Relaxed structures from a DFT study of these cases:
- tricarbonyl(trimethylenemethane)ruthenium adsorbed on a full inhibitor layer of aniline (bound by aniline + OH* → C6H6N* + H2O; 2.3 per nm²) on hydroxylated monoclinic ZrO2(-111), with 4.5 bridging OH per nm²
- the reaction O-H* + Ru(tmm)(CO)3 → O-Ru(CO)3(tmm·H)* (Ru(tmm)(CO)3 = tricarbonyl(trimethylenemethane)ruthenium) at a full inhibitor layer of aniline (bound by aniline + OH* → C6H6N* + H2O; 2.3 per nm²) on hydroxylated monoclinic ZrO2(-111), with 4.5 bridging OH per nm²
- the reaction [C6H6N]* + Ru(tmm)(CO)3 → [C6H6N]Ru(tmm)(CO)2* + CO (Ru(tmm)(CO)3 = tricarbonyl(trimethylenemethane)ruthenium) at a full inhibitor layer of aniline (bound by aniline + OH* → C6H6N* + H2O; 2.3 per nm²) on hydroxylated monoclinic ZrO2(-111), with 4.5 bridging OH per nm²
- the reaction Ru(tmm)(CO)3 → Ru(tmm)(CO)2* + CO (Ru(tmm)(CO)3 = tricarbonyl(trimethylenemethane)ruthenium) at a full inhibitor layer of aniline (bound by aniline + OH* → C6H6N* + H2O; 2.3 per nm²) on hydroxylated monoclinic ZrO2(-111), with 4.5 bridging OH per nm²
- tricarbonyl(trimethylenemethane)ruthenium adsorbed on a full inhibitor layer of aniline (bound by aniline + OH* → C6H6N* + H2O; 2.3 per nm²), less one molecule per cell, on hydroxylated monoclinic ZrO2(-111), with 4.5 bridging OH per nm²
- the reaction O-H* + Ru(tmm)(CO)3 → O-Ru(CO)3(tmm·H)* (Ru(tmm)(CO)3 = tricarbonyl(trimethylenemethane)ruthenium) at a full inhibitor layer of aniline (bound by aniline + OH* → C6H6N* + H2O; 2.3 per nm²), less one molecule per cell, on hydroxylated monoclinic ZrO2(-111), with 4.5 bridging OH per nm²
- the reaction Ru(tmm)(CO)3 → Ru(tmm)(CO)2* + CO (Ru(tmm)(CO)3 = tricarbonyl(trimethylenemethane)ruthenium) at a full inhibitor layer of aniline (bound by aniline + OH* → C6H6N* + H2O; 2.3 per nm²), less one molecule per cell, on hydroxylated monoclinic ZrO2(-111), with 4.5 bridging OH per nm²
- the reaction [C6H6N]* + Ru(tmm)(CO)3 → [C6H6N]Ru(tmm)(CO)2* + CO (Ru(tmm)(CO)3 = tricarbonyl(trimethylenemethane)ruthenium) at a full inhibitor layer of aniline (bound by aniline + OH* → C6H6N* + H2O; 2.3 per nm²), less one molecule per cell, on hydroxylated monoclinic ZrO2(-111), with 4.5 bridging OH per nm²

They can include metastable forms and reference structures, such as a clean host or a free molecule. Learned potentials proposed many of the starting structures, and made any amorphous part.

A slab (C19H28N2O79RuZr36), relaxed in r2SCAN+rVV10 with the first 45 atoms held:
165
Lattice="11.9703 0 0 -4.9808 11.1149 0 0 0 27.5" pbc="T T F"
H 0.136 2.003 6.001
H 6.455 5.707 6.001
H 0.808 9.414 6
H 7.439 2.711 6.131
H 1.79 6.416 6.131
H -3.862 10.115 6.135
O -0.314 2.757 6.399
O 6.005 6.461 6.4
O 0.357 10.167 6.4
O 7.946 3.331 6.665
O 2.297 7.037 6.664
O -3.355 10.739 6.665
O 10.665 0.424 7.316
O 5.014 4.129 7.315
O -0.636 7.834 7.316
O 4.149 0.677 7.63
O 8.146 0.699 7.563
Zr 9.684 2.355 7.648
O -1.501 4.382 7.631
O 2.496 4.404 7.561
Zr 4.033 6.059 7.648
O -3.155 8.109 7.562
O 4.819 8.087 7.63
Zr -1.617 9.764 7.647
Zr 3.741 2.632 8.046
Zr -1.91 6.337 8.046
Zr 4.411 10.042 8.046
Zr 6.226 0.108 8.101
Zr 0.575 3.813 8.1
Zr 6.894 7.518 8.101
O 1.751 2.014 8.175
O 8.07 5.719 8.178
O 2.42 9.424 8.178
Zr 0.501 0.4 8.405
Zr 6.821 4.106 8.405
Zr 1.17 7.811 8.405
O 5.89 2.14 8.743
O 0.24 5.845 8.743
O 6.559 9.55 8.743
O -0.659 2.231 9.026
O 5.661 5.936 9.027
O 0.01 9.641 9.027
O 8.57 3.07 9.241
O 2.919 6.775 9.241
O -2.731 10.48 9.241
O 3.797 3.023 9.985
O -1.854 6.727 9.99
O 4.468 10.425 9.988
O 6.676 0.178 10.307
O 1.03 3.883 10.305
O 7.351 7.601 10.314
O 0.25 0.312 10.539
O 6.565 4.026 10.54
O 0.916 7.73 10.54
Zr 5.549 2.036 10.863
Zr -0.102 5.74 10.863
Zr 6.223 9.442 10.862
O -1.402 4.172 11.047
O 4.916 7.879 11.048
O 4.245 0.464 11.051
Zr -0.262 2.323 11.122
Zr 6.059 6.039 11.149
Zr 0.407 9.739 11.142
Zr 8.614 3.542 11.26
Zr 2.968 7.249 11.269
Zr -2.678 10.944 11.267
O 9.752 1.734 11.411
O 4.104 5.442 11.429
O -1.551 9.144 11.423
Zr 8.429 0.168 11.583
Zr 2.786 3.873 11.582
Zr -2.867 7.571 11.599
O 1.815 1.854 11.885
O 8.129 5.573 11.879
O 2.467 9.275 11.893
O 7.301 1.983 12.058
O 1.654 5.693 12.06
O -4.001 9.399 12.101
O 4.535 2.93 12.452
O -1.103 6.646 12.467
O 5.218 10.356 12.451
O -0.18 2.805 13.126
O 6.141 6.534 13.158
O 0.462 10.216 13.166
O 8.949 3.623 13.439
O 3.302 7.337 13.472
O -2.352 11.027 13.486
O 8.12 0.064 13.7
O 2.471 3.763 13.707
O -3.173 7.468 13.721
Zr 1.554 1.769 14.015
Zr 7.869 5.453 14.029
Zr 2.208 9.172 14.041
O 6.547 3.885 14.229
O 0.231 0.233 14.3
O 0.903 7.599 14.317
Zr 7.704 2.064 14.374
Zr 4.562 3.321 14.429
Zr 2.07 5.77 14.363
Zr -3.587 9.47 14.384
Zr 5.219 10.717 14.413
Zr -1.09 7.011 14.45
O 5.743 1.46 14.597
Zr -1.249 3.571 14.612
O 0.103 5.164 14.567
O 6.417 8.903 14.6
Zr 5.081 7.285 14.702
Zr -0.576 10.976 14.698
O 9.787 1.64 14.926
O 4.143 5.337 14.931
O -1.553 9.029 14.991
O 3.295 1.734 15.137
O -2.326 5.397 15.137
O 3.975 9.153 15.106
O 6.822 6.323 15.647
O 0.428 2.656 15.733
O 1.116 10.041 15.704
H 0.956 3.307 16.213
H -4.033 11.053 16.31
O -3.689 10.157 16.422
N 7.799 2.648 16.465
H 6.772 5.853 16.491
N 2.108 6.117 16.5
H 1.016 9.454 16.466
H 5.196 2.253 16.639
H -0.52 5.792 16.682
H 8.723 2.619 16.884
H 3.05 6.131 16.876
H 10.992 1.164 17.008
O 5.015 7.639 17.135
C 5.532 3.13 17.18
O 3.978 0.03 17.263
C 6.924 3.36 17.252
C -0.143 6.628 17.257
C 1.252 6.834 17.306
H 9.505 0.202 17.524
C 5.813 8.438 17.466
C 10.558 0.424 17.673
H 3.568 3.643 17.865
C 4.628 3.866 17.94
H -2.075 7.127 18.02
C -1.014 7.342 18.073
Ru 6.904 9.751 18.128
C 7.354 4.355 18.158
C 1.721 7.813 18.208
H 8.419 4.55 18.256
H 2.788 8.001 18.263
C 3.721 0.12 18.36
H 0.981 1.283 18.477
C 5.071 4.86 18.801
C 6.444 5.081 18.913
C 11.08 0.337 19.003
C -0.531 8.289 18.965
C 0.843 8.515 19.021
C 0.5 0.586 19.156
C 7.916 8.593 19.206
H 4.369 5.438 19.389
H 6.814 5.836 19.597
H -1.203 8.82 19.624
H 4.562 10.051 19.63
H 1.239 9.25 19.715
C 5.599 10.336 19.762
O 8.379 7.899 20.002
H 0.964 0.456 20.125
H 6.01 10.152 20.748

A slab (C18H28N2O78RuZr36), relaxed in r2SCAN+rVV10 with the first 45 atoms held:
163
Lattice="11.9703 0 0 -4.9808 11.1149 0 0 0 27.5" pbc="T T F"
H 0.136 2.003 6.001
H 6.455 5.707 6.001
H 0.808 9.414 6
H 7.439 2.711 6.131
H 1.79 6.416 6.131
H -3.862 10.115 6.135
O -0.314 2.757 6.399
O 6.005 6.461 6.4
O 0.357 10.167 6.4
O 7.946 3.331 6.665
O 2.297 7.037 6.664
O -3.355 10.739 6.665
O 10.665 0.424 7.316
O 5.014 4.129 7.315
O -0.636 7.834 7.316
O 4.149 0.677 7.63
O 8.146 0.699 7.563
Zr 9.684 2.355 7.648
O -1.501 4.382 7.631
O 2.496 4.404 7.561
Zr 4.033 6.059 7.648
O -3.155 8.109 7.562
O 4.819 8.087 7.63
Zr -1.617 9.764 7.647
Zr 3.741 2.632 8.046
Zr -1.91 6.337 8.046
Zr 4.411 10.042 8.046
Zr 6.226 0.108 8.101
Zr 0.575 3.813 8.1
Zr 6.894 7.518 8.101
O 1.751 2.014 8.175
O 8.07 5.719 8.178
O 2.42 9.424 8.178
Zr 0.501 0.4 8.405
Zr 6.821 4.106 8.405
Zr 1.17 7.811 8.405
O 5.89 2.14 8.743
O 0.24 5.845 8.743
O 6.559 9.55 8.743
O -0.659 2.231 9.026
O 5.661 5.936 9.027
O 0.01 9.641 9.027
O 8.57 3.07 9.241
O 2.919 6.775 9.241
O -2.731 10.48 9.241
O 3.793 3.021 9.989
O -1.853 6.724 9.99
O 4.466 10.422 9.991
O 6.678 0.177 10.306
O 1.03 3.881 10.31
O 7.347 7.598 10.311
O 0.251 0.316 10.538
O 6.564 4.026 10.541
O 0.919 7.727 10.54
Zr 5.546 2.036 10.866
Zr -0.101 5.739 10.867
Zr 6.22 9.442 10.864
O 4.245 0.466 11.05
Zr -0.259 2.322 11.126
O -1.399 4.173 11.064
O 4.915 7.879 11.059
Zr 0.413 9.734 11.123
Zr 6.059 6.039 11.151
Zr 8.613 3.543 11.26
Zr 2.969 7.241 11.272
Zr -2.682 10.948 11.267
O 9.75 1.737 11.403
O 4.102 5.439 11.429
O -1.55 9.148 11.417
Zr 8.435 0.17 11.588
Zr 2.785 3.863 11.596
Zr -2.864 7.575 11.594
O 1.809 1.853 11.904
O 8.126 5.577 11.881
O 2.478 9.268 11.894
O 7.301 1.984 12.056
O 1.653 5.687 12.071
O -4.004 9.394 12.086
O 4.532 2.934 12.462
O -1.096 6.662 12.462
O 5.235 10.377 12.464
O -0.192 2.764 13.14
O 0.482 10.22 13.129
O 6.13 6.525 13.164
O 8.934 3.625 13.438
O 3.293 7.331 13.485
O -2.373 11.024 13.473
O 8.119 0.063 13.703
O 2.467 3.752 13.728
O -3.165 7.471 13.718
Zr 7.857 5.456 14.03
Zr 2.208 9.178 14.039
Zr 1.54 1.751 14.054
O 6.536 3.892 14.247
O 0.906 7.611 14.341
O 0.25 0.202 14.407
Zr 7.702 2.066 14.369
Zr 4.555 3.316 14.448
Zr 2.06 5.764 14.375
Zr -1.092 7.01 14.45
Zr -3.604 9.456 14.387
Zr 5.221 10.716 14.436
O 5.737 1.471 14.549
O 0.084 5.176 14.525
Zr -1.257 3.573 14.61
O 6.397 8.897 14.586
Zr -0.57 10.983 14.625
Zr 5.071 7.281 14.71
O 9.782 1.648 14.921
O 4.119 5.339 14.961
O -1.528 9.062 14.982
O -2.338 5.396 15.13
O 3.963 9.155 15.116
O 3.297 1.7 15.164
O 0.422 2.709 15.731
O 6.81 6.327 15.655
O 1.079 10.095 15.693
H 0.945 3.355 16.225
H 0.953 9.475 16.427
N 7.771 2.604 16.471
H 6.75 5.842 16.49
N 2 6.052 16.54
O -3.639 9.593 16.488
H 5.177 2.138 16.652
H 11.268 0.972 16.795
H -0.618 5.654 16.759
H -2.769 9.352 16.827
H 8.697 2.605 16.886
H 2.938 6.143 16.917
O 4.902 7.568 17.143
C 5.491 3.033 17.176
C 6.877 3.3 17.25
C -0.277 6.579 17.201
C 1.113 6.833 17.244
H 9.673 0.232 17.385
C 10.748 0.345 17.511
C 5.717 8.333 17.512
H 3.512 3.506 17.844
H -2.251 7.151 17.792
C -1.196 7.406 17.841
C 4.565 3.758 17.921
C 1.526 7.944 18.013
C 7.279 4.315 18.147
H 2.586 8.164 18.085
Ru 6.892 9.591 18.137
H 1.256 0.982 18.247
H 8.338 4.534 18.251
C -0.771 8.522 18.552
C 0.601 8.763 18.647
C 11.255 0.323 18.848
C 4.98 4.773 18.771
C 6.347 5.025 18.891
C 0.695 0.426 18.992
H -1.48 9.165 19.06
H 0.957 9.614 19.219
H 4.263 5.342 19.349
C 7.798 8.434 19.307
H 6.695 5.791 19.573
H 4.587 10.279 19.576
C 5.649 10.46 19.698
H 1.132 0.344 19.979
O 8.243 7.76 20.13
H 6.031 10.321 20.702

A slab (C12H22N2O76Zr36), relaxed in r2SCAN+rVV10 with the first 45 atoms held:
148
Lattice="11.9703 0 0 -4.9808 11.1149 0 0 0 27.5" pbc="T T F"
H 0.136 2.003 6.001
H 6.455 5.707 6.001
H 0.808 9.414 6
H 7.439 2.711 6.131
H 1.79 6.416 6.131
H -3.862 10.115 6.135
O -0.314 2.757 6.399
O 6.005 6.461 6.4
O 0.357 10.167 6.4
O 7.946 3.331 6.665
O 2.297 7.037 6.664
O -3.355 10.739 6.665
O 10.665 0.424 7.316
O 5.014 4.129 7.315
O -0.636 7.834 7.316
O 4.149 0.677 7.63
O 8.146 0.699 7.563
Zr 9.684 2.355 7.648
O -1.501 4.382 7.631
O 2.496 4.404 7.561
Zr 4.033 6.059 7.648
O -3.155 8.109 7.562
O 4.819 8.087 7.63
Zr -1.617 9.764 7.647
Zr 3.741 2.632 8.046
Zr -1.91 6.337 8.046
Zr 4.411 10.042 8.046
Zr 6.226 0.108 8.101
Zr 0.575 3.813 8.1
Zr 6.894 7.518 8.101
O 1.751 2.014 8.175
O 8.07 5.719 8.178
O 2.42 9.424 8.178
Zr 0.501 0.4 8.405
Zr 6.821 4.106 8.405
Zr 1.17 7.811 8.405
O 5.89 2.14 8.743
O 0.24 5.845 8.743
O 6.559 9.55 8.743
O -0.659 2.231 9.026
O 5.661 5.936 9.027
O 0.01 9.641 9.027
O 8.57 3.07 9.241
O 2.919 6.775 9.241
O -2.731 10.48 9.241
O 3.8 3.035 9.981
O -1.863 6.712 9.99
O 4.47 10.422 9.997
O 6.682 0.177 10.315
O 1.024 3.891 10.299
O 7.357 7.604 10.32
O 0.247 0.309 10.542
O 6.566 4.023 10.538
O 0.917 7.735 10.544
Zr 5.552 2.034 10.862
Zr -0.099 5.738 10.853
Zr 6.223 9.44 10.862
O 4.247 0.47 11.025
O 4.913 7.882 11.026
Zr -0.263 2.325 11.123
O -1.403 4.163 11.064
Zr 6.057 6.034 11.131
Zr 0.397 9.746 11.172
Zr 8.614 3.53 11.272
Zr 2.963 7.261 11.274
Zr -2.675 10.964 11.252
O 9.751 1.719 11.42
O 4.111 5.454 11.444
O -1.565 9.144 11.404
Zr 8.423 0.158 11.596
Zr 2.784 3.879 11.575
Zr -2.865 7.566 11.605
O 1.801 1.884 11.868
O 8.113 5.552 11.898
O 2.462 9.281 11.913
O 7.296 1.977 12.07
O 1.654 5.698 12.057
O -3.996 9.404 12.127
O 4.537 2.941 12.444
O -1.107 6.633 12.445
O 5.226 10.318 12.48
O -0.199 2.762 13.143
O 6.157 6.608 13.133
O 0.45 10.217 13.185
O -2.327 11.089 13.393
O 8.938 3.596 13.462
O 3.298 7.355 13.466
O 8.129 0.062 13.719
O 2.475 3.781 13.697
O -3.207 7.431 13.717
Zr 1.554 1.773 14.02
Zr 7.87 5.458 14.047
Zr 2.171 9.194 14.065
O 0.254 0.218 14.325
O 6.542 3.906 14.255
O 0.925 7.581 14.34
Zr -3.531 9.508 14.329
Zr 7.671 2.046 14.396
Zr 4.558 3.331 14.416
Zr 2.074 5.774 14.367
Zr -1.084 6.962 14.42
Zr 5.242 10.719 14.431
O 0.104 5.132 14.546
O 5.711 1.473 14.597
Zr -1.25 3.539 14.636
Zr 5.101 7.303 14.645
O -1.483 8.942 14.735
O 6.497 8.952 14.792
Zr -0.688 10.976 14.76
O 4.141 5.385 14.945
O 9.79 1.608 14.996
O 3.296 1.801 15.145
O 3.995 9.13 15.143
O -2.341 5.367 15.154
O 0.44 2.661 15.739
O 6.74 6.35 15.693
O 1.044 10.075 15.725
O -2.623 10.557 16.028
H 0.97 3.327 16.197
H 1.915 0.195 16.436
H 6.625 5.752 16.446
N 7.762 2.609 16.493
N 2.042 6.047 16.541
H 0.98 9.509 16.508
H 5.147 2.256 16.708
H -0.598 5.782 16.732
H 8.697 2.601 16.885
H 2.985 6.085 16.914
C 5.508 3.145 17.213
C -0.21 6.676 17.203
C 6.905 3.358 17.262
C 1.191 6.848 17.268
H -2.155 7.388 17.745
C -1.086 7.554 17.833
H 3.559 3.737 17.869
C 4.623 3.944 17.928
C 7.358 4.391 18.113
C 1.658 7.908 18.074
H 8.425 4.578 18.186
H 2.729 8.068 18.16
C -0.604 8.624 18.577
C 5.086 4.985 18.723
C 0.776 8.77 18.713
C 6.465 5.181 18.823
H -1.284 9.32 19.051
H 4.398 5.605 19.283
H 1.174 9.586 19.306
H 6.852 5.972 19.456

A slab (C18H28N2O78RuZr36), relaxed in r2SCAN+rVV10 with the first 45 atoms held:
163
Lattice="11.9703 0 0 -4.9808 11.1149 0 0 0 27.5" pbc="T T F"
H 0.136 2.003 6.001
H 6.455 5.707 6.001
H 0.808 9.414 6
H 7.439 2.711 6.131
H 1.79 6.416 6.131
H -3.862 10.115 6.135
O -0.314 2.757 6.399
O 6.005 6.461 6.4
O 0.357 10.167 6.4
O 7.946 3.331 6.665
O 2.297 7.037 6.664
O -3.355 10.739 6.665
O 10.665 0.424 7.316
O 5.014 4.129 7.315
O -0.636 7.834 7.316
O 4.149 0.677 7.63
O 8.146 0.699 7.563
Zr 9.684 2.355 7.648
O -1.501 4.382 7.631
O 2.496 4.404 7.561
Zr 4.033 6.059 7.648
O -3.155 8.109 7.562
O 4.819 8.087 7.63
Zr -1.617 9.764 7.647
Zr 3.741 2.632 8.046
Zr -1.91 6.337 8.046
Zr 4.411 10.042 8.046
Zr 6.226 0.108 8.101
Zr 0.575 3.813 8.1
Zr 6.894 7.518 8.101
O 1.751 2.014 8.175
O 8.07 5.719 8.178
O 2.42 9.424 8.178
Zr 0.501 0.4 8.405
Zr 6.821 4.106 8.405
Zr 1.17 7.811 8.405
O 5.89 2.14 8.743
O 0.24 5.845 8.743
O 6.559 9.55 8.743
O -0.659 2.231 9.026
O 5.661 5.936 9.027
O 0.01 9.641 9.027
O 8.57 3.07 9.241
O 2.919 6.775 9.241
O -2.731 10.48 9.241
O 3.804 3.028 9.986
O -1.862 6.717 9.986
O 4.471 10.43 9.997
O 6.685 0.191 10.32
O 1.026 3.884 10.297
O 7.355 7.608 10.317
O 0.247 0.31 10.542
O 6.566 4.017 10.539
O 0.913 7.735 10.547
Zr 5.558 2.033 10.865
Zr -0.101 5.737 10.852
Zr 6.219 9.444 10.862
O 4.246 0.472 11.02
O 4.91 7.884 11.019
Zr -0.259 2.321 11.119
O -1.403 4.161 11.061
Zr 6.055 6.034 11.12
Zr 0.393 9.757 11.186
Zr 8.616 3.528 11.274
Zr 2.96 7.259 11.264
Zr -2.673 10.964 11.259
O 9.749 1.721 11.419
O 4.112 5.446 11.433
O -1.562 9.145 11.414
Zr 8.423 0.164 11.603
Zr 2.786 3.872 11.575
Zr -2.865 7.571 11.597
O 1.809 1.878 11.87
O 8.116 5.553 11.885
O 2.46 9.29 11.892
O 1.654 5.684 12.045
O 7.291 1.979 12.108
O -3.997 9.411 12.124
O -1.122 6.618 12.44
O 4.554 2.935 12.462
O 5.218 10.322 12.484
O -0.193 2.754 13.135
O 6.16 6.607 13.112
O 0.444 10.247 13.201
O 3.293 7.339 13.432
O -2.311 11.088 13.415
O 8.933 3.599 13.46
O 8.13 0.073 13.733
O 2.475 3.772 13.694
O -3.198 7.443 13.708
Zr 1.568 1.765 14.026
Zr 7.876 5.471 14.025
Zr 2.172 9.172 14.029
O 0.237 0.231 14.309
O 6.567 3.898 14.302
Zr 2.067 5.772 14.341
O 0.907 7.561 14.251
Zr -3.536 9.519 14.329
Zr 7.671 2.046 14.428
Zr 4.565 3.335 14.425
Zr -1.088 6.971 14.417
Zr 5.234 10.719 14.437
O 0.103 5.127 14.531
Zr -1.241 3.545 14.611
Zr 5.096 7.303 14.62
O 5.742 1.475 14.717
O -1.484 8.944 14.773
O 6.485 8.973 14.767
O 4.138 5.387 14.918
Zr -0.682 10.963 14.851
O 9.746 1.658 15.019
O 3.995 9.1 15.087
O 3.307 1.811 15.153
O -2.353 5.359 15.151
O 6.763 6.402 15.629
O 0.431 2.649 15.735
O 1.082 9.938 15.671
O -2.67 10.562 16.024
H 0.961 3.293 16.221
H 1.88 0.184 16.472
H 6.744 5.907 16.462
N 2.031 6.128 16.499
H 1.042 9.415 16.484
H -0.592 5.721 16.61
N 7.712 2.669 16.714
H 5.046 2.601 16.795
H 9.913 0.235 16.888
H 8.671 2.956 16.896
H 2.965 6.206 16.89
C -0.263 6.6 17.146
C 5.469 3.504 17.225
C 6.869 3.63 17.291
C 1.126 6.835 17.256
H 3.983 9.823 17.372
O 4.882 0.322 17.535
C 4.301 10.828 17.606
H -2.254 7.151 17.708
C -1.197 7.365 17.839
C 5.987 0.513 17.855
H 3.564 4.231 17.855
C 4.636 4.389 17.893
C 7.385 4.722 18.014
H 8.462 4.841 18.088
C 1.518 7.843 18.163
H 2.579 8.04 18.294
Ru 7.669 1.097 18.419
H 10.405 1.985 18.402
C 5.157 5.459 18.613
C 6.541 5.61 18.671
C -0.788 8.378 18.694
C 0.579 8.583 18.869
C 9.435 0.135 18.958
C 9.77 1.506 19.143
H 4.505 6.137 19.149
H 6.973 6.43 19.235
H -1.509 8.992 19.216
H 0.919 9.357 19.547
H 3.095 9.732 19.698
C 6.886 2.153 19.756
C 3.448 10.744 19.851
H 9.82 1.908 20.147
O 6.457 2.717 20.661
H 3.449 11.084 20.88
